Relaxed structures: W(110) on Sc2Si2O7(110) (thortveitite structure)

The metal film is strained to fit the substrate, and the learned potential PET-MAD placed it. DFT then relaxed the substrate's upper half and the film's two nearest planes, with the rest of the film rigid.

The substrate's slab alone (28 O, 8 Sc and 8 Si atoms), relaxed in r2SCAN+rVV10:
44
Lattice="-0.7182 5.2934 0 -9.3532 0 0 0 0 29.0668" pbc="T T F"
O -9.265 0.569 5.5
O -4.588 0.569 5.5
O -7.572 2.841 5.71
O -2.895 2.841 5.71
Sc -6.718 4.608 6.15
Sc -2.041 4.608 6.15
Si -8.347 1.584 6.372
Si -3.671 1.584 6.372
O -7.261 0.571 7.137
O -2.584 0.571 7.137
O -9.28 2.179 7.575
O -4.604 2.179 7.575
O -6.113 4.307 8.031
O -1.436 4.307 8.031
Si -5.221 3.122 8.72
Si -0.545 3.122 8.72
Sc -6.827 0.227 9.165
Sc -2.151 0.227 9.165
O -6.17 2.132 9.595
O -1.494 2.132 9.595
O -8.7 3.803 9.593
O -4.024 3.803 9.593
O -8.229 0.99 10.573
O -3.552 0.99 10.573
O -6.455 4.669 10.755
O -1.778 4.669 10.755
Sc -7.559 2.896 11.09
Sc -2.883 2.896 11.09
Si -9.148 0.041 11.531
Si -4.472 0.041 11.531
O -8.974 4.152 12.224
O -4.297 4.152 12.224
O -5.008 1.048 12.667
O -0.332 1.048 12.667
O -7.089 2.578 13.106
O -2.413 2.578 13.106
Si -5.976 1.593 13.869
Si -1.3 1.593 13.869
Sc -8.336 3.853 14.092
Sc -3.66 3.853 14.092
O -6.729 0.314 14.514
O -2.052 0.314 14.514
O -5.085 2.618 14.755
O -0.408 2.618 14.755

The strained film alone (28 W atoms), relaxed in r2SCAN+rVV10:
28
Lattice="-0.7182 5.2934 0 -9.3532 0 0 0 0 29.0668" pbc="T T F"
W -5.862 0.149 17.041
W -3.292 0.905 17.041
W -0.722 1.661 17.041
W -7.506 2.417 17.041
W -4.936 3.174 17.041
W -2.366 3.93 17.041
W -9.15 4.686 17.041
W -1.182 0.15 19.2
W -7.965 0.906 19.2
W -5.395 1.662 19.2
W -2.826 2.419 19.2
W -9.609 3.175 19.2
W -7.039 3.931 19.2
W -4.47 4.687 19.2
W -5.859 0.15 21.433
W -3.29 0.906 21.433
W -0.72 1.662 21.433
W -7.503 2.418 21.433
W -4.934 3.175 21.433
W -2.364 3.931 21.433
W -9.147 4.687 21.433
W -1.183 0.15 23.668
W -7.966 0.906 23.668
W -5.397 1.662 23.668
W -2.827 2.418 23.668
W -9.61 3.175 23.668
W -7.041 3.931 23.668
W -4.471 4.687 23.668
